Relaxed structures from a DFT study of an O vacancy holding one H in amorphous In-Zn oxide (In:Zn = 1:1)

They can include metastable forms and reference structures, such as a clean host or a free molecule. Learned potentials proposed many of the starting structures, and made any amorphous part.

A periodic cell (HIn36O89Zn36, charge +1), relaxed in r2SCAN:
162
Lattice="12.7836 0 0 0 12.7836 0 0 0 12.7836" pbc="T T T"
Zn 5.086 5.071 0.043
O 8.12 5.246 0.288
In 4.673 12.105 0.317
Zn 8.47 0.684 0.357
Zn 5.809 2.229 0.433
O 2.086 3.794 0.429
In 10.291 5.577 0.489
O 5.364 6.991 0.475
In 7.585 7.256 0.549
O 10.674 0.974 0.641
O 9.688 7.663 0.562
Zn 0.919 2.266 0.664
Zn 5.317 9.048 0.656
Zn 1.693 10.265 0.831
O 2.212 6.741 0.917
O 7.677 2.555 1.048
O 10.587 10.497 1.146
In 11.524 8.544 1.316
Zn 10.765 2.76 1.403
In 0.948 5.198 1.532
In 8.387 10.632 1.521
O 2.954 11.615 1.535
In 11.916 12.291 1.545
O 11.924 6.399 1.614
O 7.087 9.019 1.592
O 4.521 1.448 1.722
O 3.792 9.05 1.779
O 12.592 3.418 1.924
O 5.379 4.515 1.94
O 0.717 0.819 2.096
O 5.784 11.502 2.068
O 8.328 12.675 2.104
In 7.725 4.305 2.208
O 0.638 9.281 2.216
O 9.94 4.303 2.271
Zn 5.308 6.487 2.463
In 2.726 0.543 2.691
In 2.349 7.872 2.748
O 7.287 6.518 2.816
In 4.192 3.226 3.019
In 6.144 0.505 3.113
In 4.243 10.528 3.178
O 2.37 2.488 3.406
O 1.134 6.203 3.481
Zn 7.199 8.447 3.543
O 11.062 8.48 3.541
O 11.499 11.749 3.503
In 0.251 2.348 3.717
O 8.631 10.236 3.715
O 4.043 6.864 3.829
Zn 12.332 10.017 3.779
In 9.487 12.375 3.808
O 10.914 1.79 3.966
In 11.798 6.586 3.974
O 5.643 2.284 4.113
O 4.035 12.46 4.146
O 8.165 3.972 4.214
In 10.228 3.772 4.411
O 2.882 9.307 4.4
O 5.701 9.478 4.404
O 7.409 12.695 4.651
Zn 7.999 5.978 4.782
Zn 9.705 8.963 4.858
Zn 7.047 10.775 4.894
O 12.501 4.104 4.965
O 10.11 5.847 5.037
H 0.769 1.253 5.22
Zn 6.757 3.265 5.295
Zn 4.36 5.63 5.291
Zn 4.409 8.312 5.287
O 6.196 5.198 5.439
O 8.043 7.916 5.375
In 1.336 5.461 5.498
O 3.032 4.314 5.558
Zn 1.878 10.297 5.623
O 12.735 10.089 5.702
Zn 10.972 1.157 5.877
O 12.724 6.925 5.896
O 9.796 12.392 5.853
Zn 4.112 0.011 6.062
Zn 11.219 11.138 6.443
O 10.367 2.921 6.485
O 2.375 11.884 6.576
In 7.857 0.12 6.759
O 7.259 2.251 6.845
O 10.164 9.494 6.796
O 7.383 10.772 6.799
O 4.639 7.109 6.872
Zn 0.221 8.525 6.906
Zn 12.062 3.74 6.964
Zn 9.983 6.025 7.028
O 5.706 0.013 7.137
In 1.271 0.853 7.071
O 12.068 0.074 7.173
O 3.425 1.562 7.336
O 8.305 4.989 7.315
In 8.057 8.891 7.328
O 2.158 9.016 7.387
In 6.282 5.611 7.473
Zn 5.505 1.944 7.645
In 2.861 3.663 7.633
O 0.856 2.899 7.651
O 2.003 5.739 7.719
In 8.847 3.031 7.967
O 4.958 4.01 7.97
O 11.387 5.14 8.197
Zn 2.359 10.812 8.207
O 9.183 0.913 8.304
O 9.17 7.348 8.306
Zn 5.983 11.131 8.283
In 3.163 7.475 8.39
Zn 11.162 0.67 8.738
Zn 10.544 8.741 8.663
O 12.375 8.158 8.786
O 6.689 9.241 8.938
In 0.33 6.088 8.986
O 4.118 11.377 8.99
O 1.468 0.624 9.242
In 3.568 0.771 9.516
O 6.471 5.874 9.535
O 5.409 1.779 9.646
Zn 8.519 5.948 9.591
O 11.456 2.297 9.733
O 7.27 11.909 9.708
Zn 0.711 2.506 9.767
O 2.912 3.088 9.825
O 8.847 3.971 9.862
O 1.417 10.668 9.899
Zn 9.016 12.764 10.045
In 4.968 3.937 10.076
Zn 6.099 7.705 10.064
O 4.2 8.193 10.144
O 1.738 7.174 10.168
O 9.722 9.614 10.224
In 10.996 4.282 10.29
O 0.375 4.515 10.422
O 10.934 12.443 10.522
In 0.612 8.903 10.62
Zn 6.625 0.712 10.664
In 3.68 10.288 10.732
In 7.523 10.118 10.815
O 10.164 6.117 10.982
In 1.098 12.427 11.13
O 8.492 1.402 11.312
Zn 2.142 4.203 11.343
O 3.823 5.319 11.329
Zn 9.878 7.976 11.33
O 7.56 8.061 11.378
O 3.259 12.429 11.427
Zn 11.222 1.45 11.576
O 0.471 1.566 11.716
O 6.033 3.636 11.836
In 10.728 10.761 11.788
In 8.241 3.438 11.855
In 3.137 7.245 11.902
O 11.798 8.819 11.919
O 2.324 9.247 12.039
O 5.4 10.32 11.97
O 10.46 3.631 12.301
O 8.599 11.223 12.268
O 6.203 0.493 12.485
O 0.143 11.379 12.671

A periodic cell (HIn36O89Zn36, charge +1), relaxed in HSE06:
162
Lattice="12.7836 0 0 0 12.7836 0 0 0 12.7836" pbc="T T T"
Zn 5.091 5.079 0.055
O 8.116 5.257 0.289
In 4.669 12.071 0.333
Zn 8.516 0.74 0.41
O 2.058 3.82 0.412
Zn 5.819 2.233 0.49
In 10.283 5.582 0.484
O 5.395 6.982 0.506
In 7.591 7.265 0.533
O 9.696 7.659 0.546
O 10.708 1.004 0.632
Zn 0.913 2.281 0.658
Zn 5.319 9.03 0.665
Zn 1.696 10.262 0.819
O 2.223 6.746 0.905
O 7.697 2.58 1.052
O 10.628 10.467 1.119
In 11.55 8.527 1.292
Zn 10.786 2.793 1.402
In 0.946 5.217 1.513
In 8.462 10.586 1.473
O 2.94 11.636 1.538
In 11.911 12.306 1.535
O 11.927 6.399 1.579
O 7.11 9.03 1.573
O 4.517 1.491 1.805
O 3.777 9.066 1.775
O 12.602 3.444 1.924
O 5.371 4.493 1.97
O 0.709 0.833 2.095
O 5.736 11.546 2.12
O 8.441 12.582 2.055
In 7.747 4.326 2.202
O 0.646 9.262 2.199
O 9.941 4.329 2.274
Zn 5.323 6.465 2.482
In 2.703 0.563 2.681
In 2.359 7.867 2.735
O 7.296 6.523 2.828
In 4.181 3.245 3.086
In 4.22 10.524 3.179
In 5.963 0.496 3.254
O 2.356 2.5 3.405
O 1.132 6.205 3.46
Zn 7.214 8.469 3.528
O 11.073 8.46 3.527
O 11.487 11.741 3.473
In 0.255 2.382 3.713
O 8.635 10.203 3.711
O 4.041 6.862 3.833
Zn 12.33 10.01 3.753
In 9.463 12.303 3.797
O 10.95 1.847 3.953
In 11.811 6.585 3.973
O 5.549 2.285 4.248
O 8.159 3.972 4.201
O 3.984 12.464 4.164
In 10.219 3.781 4.412
O 2.876 9.318 4.394
O 5.695 9.484 4.389
O 7.393 12.689 4.621
Zn 7.991 5.991 4.773
Zn 9.719 8.941 4.855
Zn 7.051 10.762 4.893
O 12.521 4.12 4.975
O 10.124 5.84 5.027
H 0.761 1.264 5.229
Zn 6.77 3.279 5.31
Zn 4.373 5.665 5.334
Zn 4.406 8.322 5.277
O 8.049 7.923 5.378
O 6.21 5.212 5.478
In 1.347 5.458 5.476
O 3.044 4.336 5.568
Zn 1.875 10.307 5.627
O 12.735 10.088 5.68
Zn 10.982 1.163 5.833
O 9.788 12.414 5.818
O 12.756 6.926 5.866
Zn 4.08 0.024 6.095
Zn 11.224 11.153 6.428
O 10.366 2.918 6.481
O 2.352 11.892 6.595
In 7.855 0.126 6.732
O 10.17 9.51 6.785
O 7.404 10.782 6.794
O 7.261 2.245 6.859
O 4.633 7.119 6.877
Zn 0.234 8.521 6.885
Zn 12.065 3.736 6.959
Zn 9.981 6.005 7.024
O 5.71 0.005 7.124
In 1.255 0.857 7.08
O 12.055 0.087 7.165
In 8.072 8.901 7.314
O 3.42 1.565 7.355
O 8.312 4.969 7.352
O 2.162 9.019 7.387
In 6.288 5.583 7.503
O 0.866 2.897 7.649
In 2.863 3.661 7.633
Zn 5.511 1.927 7.67
O 2.004 5.738 7.72
In 8.857 3.012 7.968
O 4.949 4.011 8.014
O 11.396 5.135 8.195
Zn 2.352 10.808 8.22
O 9.167 0.897 8.302
O 9.174 7.353 8.272
Zn 5.998 11.143 8.292
In 3.155 7.474 8.376
Zn 10.559 8.726 8.633
Zn 11.142 0.664 8.735
O 12.39 8.14 8.767
O 6.717 9.247 8.922
In 0.332 6.077 8.973
O 4.113 11.364 8.997
O 1.472 0.612 9.242
In 3.557 0.743 9.514
O 6.496 5.9 9.525
Zn 8.531 5.93 9.562
O 5.377 1.752 9.664
O 11.458 2.295 9.735
O 7.255 11.904 9.739
Zn 0.713 2.502 9.762
O 2.894 3.098 9.825
O 8.858 3.938 9.864
O 1.391 10.669 9.9
Zn 6.095 7.718 10.049
Zn 8.995 0.003 10.068
In 4.93 3.894 10.107
O 4.186 8.19 10.126
O 1.73 7.17 10.156
O 9.755 9.59 10.205
In 10.993 4.274 10.293
O 0.357 4.528 10.414
O 10.917 12.435 10.518
In 0.617 8.897 10.592
Zn 6.596 0.693 10.71
In 3.687 10.282 10.737
In 7.576 10.097 10.777
O 10.15 6.107 10.954
In 1.115 12.421 11.136
O 8.452 1.401 11.346
Zn 2.128 4.222 11.333
O 3.826 5.327 11.335
Zn 9.901 7.963 11.32
O 7.543 8.076 11.379
O 3.253 12.409 11.422
Zn 11.255 1.425 11.564
O 0.493 1.556 11.708
O 6.023 3.634 11.846
In 10.751 10.745 11.765
In 8.233 3.445 11.852
In 3.106 7.24 11.873
O 11.822 8.818 11.9
O 2.322 9.24 12.016
O 5.367 10.316 11.995
O 8.64 11.162 12.23
O 10.446 3.66 12.304
O 6.133 0.511 12.514
O 0.142 11.399 12.67

A periodic cell (In36O90Zn36), relaxed in r2SCAN:
162
Lattice="12.7836 0 0 0 12.7836 0 0 0 12.7836" pbc="T T T"
Zn 5.099 5.067 0.036
Zn 8.463 0.643 0.334
O 8.109 5.253 0.252
In 4.671 12.104 0.323
Zn 5.823 2.228 0.45
O 2.104 3.805 0.391
In 10.306 5.547 0.477
O 5.363 6.993 0.46
In 7.597 7.265 0.528
O 9.707 7.642 0.535
O 10.664 0.951 0.622
Zn 0.91 2.293 0.614
Zn 5.328 9.062 0.654
Zn 1.717 10.257 0.819
O 2.242 6.751 0.91
O 7.692 2.561 1.05
O 10.632 10.454 1.115
In 11.558 8.512 1.293
Zn 10.695 2.696 1.536
In 0.974 5.207 1.501
O 7.098 9.035 1.54
O 2.95 11.626 1.542
In 11.949 12.288 1.49
O 11.952 6.39 1.576
In 8.474 10.608 1.565
O 4.53 1.463 1.74
O 12.575 3.45 1.849
O 3.801 9.064 1.776
O 5.376 4.523 1.944
O 0.727 0.845 2.02
O 5.774 11.516 2.077
O 8.34 12.651 2.081
In 7.725 4.333 2.183
O 0.65 9.281 2.2
O 9.921 4.375 2.262
Zn 5.309 6.506 2.451
In 2.702 0.56 2.696
In 2.356 7.885 2.747
O 7.286 6.541 2.803
In 4.189 3.24 3.041
In 6.104 0.503 3.147
In 4.249 10.537 3.187
O 2.353 2.517 3.374
O 11.463 11.754 3.419
O 1.157 6.205 3.461
O 11.078 8.436 3.523
Zn 7.221 8.48 3.523
O 10.717 1.869 3.592
In 0.222 2.394 3.634
Zn 12.281 10.031 3.745
O 8.597 10.104 3.686
In 9.585 12.72 3.738
O 4.059 6.886 3.829
In 11.8 6.529 3.961
O 4.037 12.482 4.141
O 5.601 2.275 4.166
O 8.133 3.972 4.188
In 10.185 3.762 4.418
O 2.891 9.32 4.399
O 5.722 9.52 4.419
O 7.484 12.737 4.61
Zn 7.99 5.986 4.763
Zn 9.716 8.923 4.841
O 12.449 4.18 4.882
Zn 7.141 10.802 4.862
O 10.085 5.845 5.031
O 0.32 1.19 5.268
Zn 6.754 3.266 5.298
Zn 4.363 5.659 5.301
Zn 4.437 8.34 5.286
O 6.196 5.199 5.432
O 8.032 7.89 5.403
O 3.048 4.315 5.534
In 1.349 5.457 5.475
Zn 1.853 10.326 5.588
O 12.728 10.065 5.654
O 9.903 12.48 5.784
Zn 11.282 1.062 5.89
O 12.731 6.909 5.885
Zn 4.123 0.018 6.063
O 10.429 2.816 6.409
Zn 11.214 11.108 6.472
O 2.41 11.87 6.567
In 7.938 0.139 6.712
O 7.301 2.252 6.831
O 10.171 9.465 6.778
O 7.463 10.8 6.779
Zn 12.095 3.707 6.897
O 4.656 7.115 6.863
Zn 0.233 8.521 6.873
Zn 9.993 6.021 7.016
O 5.754 0.013 7.092
In 1.248 0.802 7.085
O 3.447 1.55 7.33
O 8.338 4.95 7.286
In 8.066 8.888 7.315
O 2.162 9.002 7.372
O 12.126 12.588 7.415
In 6.318 5.592 7.46
Zn 5.545 1.929 7.627
In 2.875 3.639 7.611
O 0.869 2.903 7.675
O 2.02 5.727 7.697
In 8.922 3.005 7.933
O 4.978 4.002 7.95
O 11.399 5.101 8.158
Zn 2.389 10.794 8.183
O 9.192 0.893 8.313
O 9.176 7.329 8.3
Zn 6.028 11.158 8.256
In 3.17 7.465 8.374
Zn 10.555 8.722 8.649
Zn 11.163 0.618 8.782
O 12.388 8.141 8.761
O 6.701 9.252 8.912
In 0.336 6.069 8.952
O 4.149 11.383 8.97
O 1.506 0.635 9.256
In 3.593 0.768 9.499
O 6.49 5.871 9.515
O 5.431 1.776 9.625
Zn 8.537 5.931 9.589
O 11.443 2.284 9.718
Zn 0.704 2.501 9.747
O 7.268 11.897 9.726
O 2.945 3.1 9.81
O 8.854 3.951 9.837
O 1.462 10.657 9.885
Zn 6.111 7.707 10.026
In 4.987 3.933 10.059
O 1.753 7.156 10.148
O 4.215 8.195 10.119
Zn 9.011 12.751 10.053
O 9.73 9.597 10.208
In 11.001 4.266 10.278
O 0.378 4.514 10.407
In 0.638 8.894 10.593
O 10.911 12.443 10.573
Zn 6.621 0.711 10.665
In 3.695 10.294 10.712
In 7.521 10.111 10.829
O 10.174 6.102 10.956
In 1.117 12.427 11.114
O 8.473 1.393 11.306
Zn 2.161 4.212 11.307
O 3.848 5.327 11.309
O 7.563 8.049 11.348
Zn 9.902 7.96 11.313
O 3.277 12.427 11.421
Zn 11.212 1.479 11.592
O 0.467 1.567 11.681
In 8.252 3.427 11.845
O 6.037 3.625 11.83
In 10.733 10.735 11.774
In 3.167 7.248 11.891
O 11.822 8.796 11.886
O 2.348 9.24 12.024
O 5.404 10.323 11.96
O 10.453 3.603 12.291
O 8.609 11.195 12.284
O 6.194 0.495 12.485
O 0.178 11.358 12.639

A periodic cell (HIn36O89Zn36, net moment 0.9 μB), relaxed in r2SCAN:
162
Lattice="12.7836 0 0 0 12.7836 0 0 0 12.7836" pbc="T T T"
O 2.102 3.764 0.224
O 8.158 5.262 0.205
O 5.362 6.995 0.238
In 10.332 5.562 0.345
In 4.66 12.089 0.315
Zn 8.552 0.774 0.425
Zn 0.933 2.278 0.486
In 7.59 7.256 0.541
O 9.701 7.681 0.539
O 10.732 0.992 0.569
Zn 5.781 2.402 0.648
Zn 5.39 9.063 0.575
Zn 1.57 10.289 0.7
O 12.161 6.361 0.841
O 2.426 6.654 0.933
O 7.765 2.584 1.056
O 10.745 10.415 1.122
In 11.636 8.389 1.21
Zn 10.697 2.803 1.306
In 1.019 5.127 1.413
In 8.593 10.487 1.474
In 11.913 12.318 1.51
O 7.116 9.037 1.623
O 2.994 11.367 1.55
O 12.528 3.363 1.693
O 5.402 4.256 1.751
O 4.262 1.527 1.935
O 0.837 0.88 2.05
O 4.209 8.662 2.026
O 8.54 12.515 1.978
O 0.673 9.258 2.133
O 5.721 11.607 2.134
In 7.704 4.401 2.161
O 9.954 4.392 2.215
Zn 5.025 6.65 2.273
In 2.695 0.329 2.655
O 7.019 6.51 2.651
In 2.313 7.869 2.683
In 4.042 3.425 3.14
O 2.021 3.723 3.161
O 0.831 6.384 3.239
In 4.339 10.403 3.18
In 5.87 0.558 3.298
In 0.256 2.449 3.54
O 11.114 8.37 3.509
O 11.594 11.761 3.482
Zn 7.027 8.305 3.567
O 3.668 6.375 3.659
Zn 12.298 9.97 3.66
O 8.713 10.257 3.709
In 9.508 12.358 3.752
O 10.961 1.814 3.875
O 8.164 4.012 4.169
O 3.947 12.399 4.192
O 5.426 2.358 4.255
In 10.241 3.803 4.321
O 2.856 9.304 4.348
In 11.89 6.661 4.405
O 5.659 9.447 4.585
O 7.393 12.703 4.56
O 12.478 4.179 4.819
In 1.657 5.205 4.784
Zn 9.696 8.919 4.765
Zn 7.11 10.742 4.833
H 1.072 1.395 4.968
Zn 8.057 5.903 5.014
O 10.15 5.846 5.155
Zn 6.725 3.317 5.262
Zn 4.439 5.885 5.339
O 8.046 7.886 5.301
Zn 1.811 10.473 5.387
O 6.214 5.242 5.454
O 3.3 4.288 5.577
O 12.768 9.958 5.625
Zn 4.187 8.646 5.733
Zn 11.002 1.177 5.775
O 9.832 12.398 5.78
O 0.482 6.686 5.986
Zn 4.116 0.004 6.106
Zn 11.253 11.092 6.338
O 10.435 2.94 6.397
O 2.35 11.873 6.524
In 7.896 0.118 6.674
O 10.187 9.46 6.703
O 7.318 2.235 6.753
Zn 12.152 3.828 6.8
Zn 0.591 8.435 6.803
O 7.441 10.779 6.757
O 4.774 7.161 6.918
O 12.117 0.074 7.026
In 1.303 0.882 6.994
O 5.753 0.001 7.088
O 8.32 4.96 7.147
Zn 9.99 5.994 7.137
O 2.555 8.958 7.237
O 3.449 1.525 7.297
In 8.092 8.883 7.274
O 0.9 2.91 7.523
In 6.326 5.574 7.511
Zn 5.593 1.915 7.643
In 2.944 3.651 7.576
In 8.908 3.022 7.876
O 5.078 3.924 7.982
O 2.326 5.638 7.957
O 11.46 5.14 8.127
Zn 2.465 10.746 8.114
O 9.217 0.892 8.236
O 9.186 7.356 8.297
Zn 6.042 11.156 8.277
In 3.316 7.381 8.496
Zn 10.664 8.706 8.541
Zn 11.198 0.64 8.629
O 12.526 8.145 8.615
In 0.474 6.045 8.814
O 6.738 9.255 8.899
O 4.155 11.386 8.958
O 1.458 0.592 9.141
In 3.564 0.766 9.495
O 6.55 5.921 9.533
O 5.444 1.69 9.627
O 11.453 2.289 9.609
Zn 0.712 2.493 9.66
Zn 8.532 6.007 9.691
O 7.271 11.931 9.742
O 2.939 2.981 9.761
O 8.867 3.97 9.761
O 1.488 10.602 9.806
Zn 9.025 0.034 10
In 4.972 3.818 10.068
Zn 6.157 7.731 10.078
O 9.82 9.594 10.1
In 11.028 4.289 10.18
O 1.782 7.15 10.176
O 4.274 8.228 10.187
O 0.399 4.482 10.27
O 10.965 12.447 10.436
In 0.66 8.845 10.545
In 7.677 10.095 10.704
In 3.689 10.302 10.715
Zn 6.598 0.678 10.791
O 10.167 6.127 10.887
In 1.071 12.4 10.995
Zn 2.15 4.237 11.179
O 3.856 5.292 11.198
O 8.463 1.353 11.341
Zn 9.937 7.995 11.295
O 7.643 8.072 11.357
O 3.219 12.403 11.411
Zn 11.228 1.476 11.482
O 0.461 1.534 11.583
In 10.797 10.759 11.72
In 8.236 3.427 11.781
O 6.087 3.619 11.785
O 11.841 8.854 11.818
In 3.216 7.22 11.891
O 2.361 9.23 12.045
O 5.396 10.374 11.981
O 10.43 3.581 12.167
O 8.706 11.105 12.217
O 6.004 0.697 12.581
O 0.157 11.444 12.618
Zn 5.098 5.056 12.736

A periodic cell (HIn36O89Zn36, net moment 1 μB), relaxed in HSE06:
162
Lattice="12.7836 0 0 0 12.7836 0 0 0 12.7836" pbc="T T T"
O 8.17 5.287 0.189
O 5.352 7.033 0.209
O 2.136 3.763 0.267
In 10.332 5.583 0.327
In 4.526 12.196 0.405
Zn 8.642 0.818 0.457
Zn 0.973 2.264 0.519
In 7.588 7.272 0.505
O 9.706 7.688 0.525
O 10.749 1.021 0.573
Zn 5.938 2.465 0.554
Zn 5.407 9.134 0.593
Zn 1.538 10.283 0.707
O 12.159 6.373 0.81
O 2.431 6.659 0.928
O 7.885 2.632 1.018
O 10.755 10.4 1.126
In 11.635 8.385 1.211
Zn 10.727 2.848 1.299
In 1.011 5.148 1.384
In 8.619 10.457 1.425
In 11.87 12.329 1.538
O 5.433 4.136 1.612
O 7.138 9.035 1.6
O 2.914 11.345 1.637
O 12.558 3.387 1.685
O 8.594 12.464 1.949
O 4.063 1.348 1.955
O 4.186 8.667 2.01
O 0.783 0.867 2.088
In 7.748 4.434 2.144
O 0.659 9.234 2.14
O 9.98 4.442 2.212
O 5.655 11.608 2.157
Zn 4.995 6.74 2.257
O 6.975 6.501 2.588
In 2.297 7.864 2.679
In 2.553 0.223 2.829
In 3.997 3.3 2.865
O 2.049 3.727 3.171
O 0.831 6.364 3.21
In 4.317 10.374 3.19
In 5.761 0.513 3.342
In 0.273 2.488 3.535
Zn 7.071 8.281 3.55
O 11.118 8.348 3.51
O 11.538 11.737 3.491
O 3.674 6.43 3.682
Zn 12.298 9.957 3.668
O 8.673 10.2 3.7
In 9.437 12.254 3.761
O 11.009 1.884 3.858
O 5.419 2.397 4.086
O 8.178 4.024 4.149
In 10.255 3.826 4.311
O 3.915 12.341 4.277
In 11.914 6.656 4.392
O 2.856 9.284 4.36
O 5.663 9.399 4.546
O 7.338 12.673 4.547
O 12.512 4.186 4.822
In 1.677 5.211 4.757
Zn 9.701 8.893 4.762
Zn 7.071 10.714 4.842
H 1.155 1.359 4.908
Zn 8.079 5.86 5.107
Zn 6.696 3.289 5.183
O 10.193 5.838 5.162
Zn 4.442 5.796 5.317
O 8.057 7.857 5.305
O 6.217 5.202 5.481
Zn 1.839 10.429 5.455
O 12.776 9.96 5.624
Zn 10.99 1.195 5.719
O 3.236 4.317 5.665
Zn 4.207 8.557 5.671
O 9.805 12.431 5.756
O 0.512 6.704 5.934
Zn 4.086 12.75 6.192
Zn 11.263 11.121 6.311
O 10.436 2.957 6.387
O 2.318 11.863 6.584
In 7.874 0.12 6.653
O 7.282 2.24 6.717
O 10.192 9.49 6.685
O 7.449 10.78 6.749
Zn 12.168 3.833 6.794
Zn 0.59 8.413 6.813
O 4.75 7.133 6.915
O 12.099 0.11 7.001
In 1.294 0.875 7.027
O 8.323 4.989 7.139
Zn 10.033 5.987 7.145
O 5.758 12.774 7.116
In 8.113 8.888 7.25
O 3.439 1.521 7.338
O 2.526 8.96 7.268
O 0.897 2.89 7.531
In 6.297 5.551 7.52
In 2.919 3.656 7.613
Zn 5.587 1.903 7.68
In 8.884 3.034 7.82
O 5.065 3.913 8.027
O 2.323 5.64 8.041
O 11.507 5.145 8.137
O 9.189 0.915 8.215
Zn 2.455 10.729 8.169
O 9.225 7.378 8.261
Zn 6.05 11.161 8.314
In 3.314 7.393 8.497
Zn 10.697 8.714 8.504
Zn 11.176 0.668 8.612
O 12.546 8.125 8.635
In 0.49 6.047 8.887
O 6.786 9.274 8.879
O 4.144 11.385 9.002
O 1.442 0.584 9.161
In 3.537 0.748 9.519
O 6.595 5.999 9.484
O 11.47 2.29 9.624
Zn 8.554 6.022 9.645
O 5.412 1.65 9.661
Zn 0.719 2.492 9.683
O 8.907 3.966 9.709
O 2.914 2.967 9.79
O 1.456 10.615 9.845
O 7.285 11.925 9.77
Zn 9.016 0.089 9.999
In 4.926 3.757 10.087
Zn 6.154 7.777 10.065
O 9.887 9.585 10.088
In 11.041 4.287 10.164
O 1.788 7.158 10.22
O 4.264 8.256 10.181
O 0.399 4.483 10.316
O 10.954 12.456 10.43
In 0.676 8.845 10.564
In 7.806 10.083 10.628
Zn 6.572 0.63 10.847
In 3.677 10.329 10.771
O 10.173 6.125 10.864
In 1.054 12.406 11.017
Zn 2.163 4.242 11.219
O 3.873 5.287 11.193
Zn 9.999 7.991 11.293
O 8.428 1.356 11.36
O 7.631 8.118 11.352
O 3.164 12.43 11.437
Zn 11.265 1.466 11.481
O 0.479 1.538 11.61
In 8.298 3.447 11.731
O 6.18 3.679 11.691
In 10.837 10.771 11.721
O 11.863 8.87 11.828
In 3.234 7.229 11.895
O 2.348 9.23 12.056
O 5.28 10.488 12.08
O 10.446 3.612 12.153
O 8.758 11.069 12.187
O 5.895 0.751 12.603
O 0.123 11.469 12.636
Zn 5.197 5.106 12.668

A periodic cell (HIn36O89Zn36, charge -1), relaxed in r2SCAN:
162
Lattice="12.7836 0 0 0 12.7836 0 0 0 12.7836" pbc="T T T"
O 2.163 3.755 0.24
O 8.164 5.287 0.195
O 5.332 6.907 0.221
In 10.318 5.605 0.323
Zn 8.668 0.761 0.446
O 10.722 1.026 0.546
Zn 1.007 2.245 0.518
In 7.492 7.267 0.508
O 9.674 7.715 0.539
In 4.234 12.442 0.517
Zn 6.024 2.461 0.561
Zn 1.494 10.258 0.646
O 12.171 6.369 0.776
Zn 5.529 9.672 0.821
O 2.443 6.687 0.948
O 7.947 2.619 1.021
O 10.794 10.406 1.116
In 11.636 8.374 1.182
Zn 10.717 2.853 1.289
In 1.032 5.154 1.383
In 8.695 10.414 1.493
In 11.892 12.352 1.515
O 5.394 4.01 1.614
O 2.85 11.268 1.573
O 12.546 3.419 1.65
O 7.173 9.019 1.667
O 0.738 0.904 2.001
O 4.229 8.723 1.953
O 5.575 11.481 2.002
O 8.51 12.457 1.965
O 0.628 9.232 2.098
O 3.791 1.102 2.153
In 7.741 4.429 2.155
O 9.982 4.457 2.207
Zn 4.942 6.809 2.203
O 6.931 6.471 2.604
In 2.289 7.924 2.693
In 3.936 3.117 2.85
O 2.034 3.763 3.135
In 2.23 12.623 3.114
O 0.83 6.4 3.208
In 5.784 0.385 3.302
In 4.278 10.334 3.3
In 0.274 2.489 3.493
O 11.128 8.37 3.536
O 11.493 11.754 3.47
Zn 7.019 8.197 3.62
O 3.664 6.479 3.673
Zn 12.301 9.991 3.652
O 8.69 10.208 3.741
O 10.985 1.877 3.837
In 9.427 12.293 3.774
O 5.496 2.326 3.977
O 8.194 4.016 4.161
In 10.28 3.843 4.302
In 11.939 6.676 4.436
O 2.754 9.273 4.415
O 4.32 12.14 4.434
O 5.649 9.303 4.603
O 7.372 12.633 4.557
In 1.724 5.242 4.736
O 12.505 4.247 4.801
Zn 9.705 8.893 4.79
Zn 7.036 10.669 4.858
Zn 1.672 10.901 4.994
H 0.969 1.578 5.066
Zn 6.681 3.252 5.136
Zn 8.092 5.845 5.121
O 10.191 5.862 5.175
Zn 4.479 5.837 5.267
O 8.072 7.839 5.343
O 6.224 5.168 5.449
O 3.295 4.303 5.613
O 0.023 10.019 5.623
Zn 11.031 1.188 5.704
Zn 4.056 8.587 5.776
O 9.832 12.429 5.786
O 0.569 6.735 5.974
Zn 11.278 11.11 6.322
Zn 4.162 12.656 6.262
O 10.469 2.953 6.376
O 2.335 11.842 6.577
In 7.897 0.107 6.666
O 7.306 2.248 6.68
Zn 0.726 8.523 6.726
O 10.203 9.484 6.711
Zn 12.199 3.835 6.767
O 7.439 10.763 6.758
O 4.787 7.096 6.928
O 12.107 0.107 7.012
In 1.315 0.875 6.984
O 8.338 5.003 7.133
Zn 10.04 6.019 7.148
O 5.822 0.013 7.221
O 3.478 1.506 7.312
O 2.633 8.888 7.32
In 8.13 8.898 7.313
O 0.912 2.913 7.544
In 6.303 5.553 7.497
In 2.952 3.638 7.574
Zn 5.634 1.919 7.695
In 8.905 3.039 7.803
O 5.096 3.894 8.011
O 2.363 5.611 8.012
O 11.511 5.154 8.105
Zn 2.447 10.686 8.106
O 9.192 0.926 8.236
O 9.245 7.375 8.301
Zn 6.065 11.146 8.336
Zn 10.729 8.736 8.546
Zn 11.179 0.683 8.602
In 3.375 7.329 8.559
O 12.587 8.163 8.581
In 0.511 6.082 8.801
O 6.764 9.28 8.919
O 4.143 11.381 8.979
O 1.443 0.603 9.131
In 3.545 0.749 9.483
O 6.595 5.962 9.491
O 11.476 2.307 9.608
O 5.423 1.658 9.683
Zn 0.738 2.511 9.658
O 8.917 3.972 9.701
Zn 8.554 6.014 9.657
O 2.922 2.967 9.773
O 1.456 10.613 9.794
O 7.273 11.953 9.792
Zn 9.008 0.075 10.009
In 4.942 3.767 10.086
Zn 6.189 7.747 10.072
O 9.836 9.611 10.08
In 11.063 4.317 10.15
O 1.825 7.135 10.212
O 4.319 8.239 10.214
O 0.414 4.515 10.273
O 10.955 12.481 10.424
In 0.703 8.832 10.538
In 7.572 10.135 10.807
In 3.757 10.342 10.777
Zn 6.525 0.608 10.898
O 10.165 6.143 10.87
In 1.017 12.399 10.953
Zn 2.147 4.272 11.191
O 3.864 5.282 11.179
Zn 9.884 8.019 11.276
O 7.677 8.073 11.345
O 8.381 1.331 11.376
O 3.147 12.421 11.418
Zn 11.281 1.5 11.474
O 0.492 1.555 11.584
In 8.317 3.442 11.723
O 6.2 3.672 11.698
In 10.816 10.752 11.683
O 11.863 8.849 11.794
In 3.33 7.262 11.943
O 5.538 10.442 11.879
O 2.389 9.245 12.02
O 10.463 3.609 12.136
O 8.749 11.078 12.245
O 5.769 0.775 12.633
O 0.098 11.457 12.576
Zn 5.114 5.011 12.716
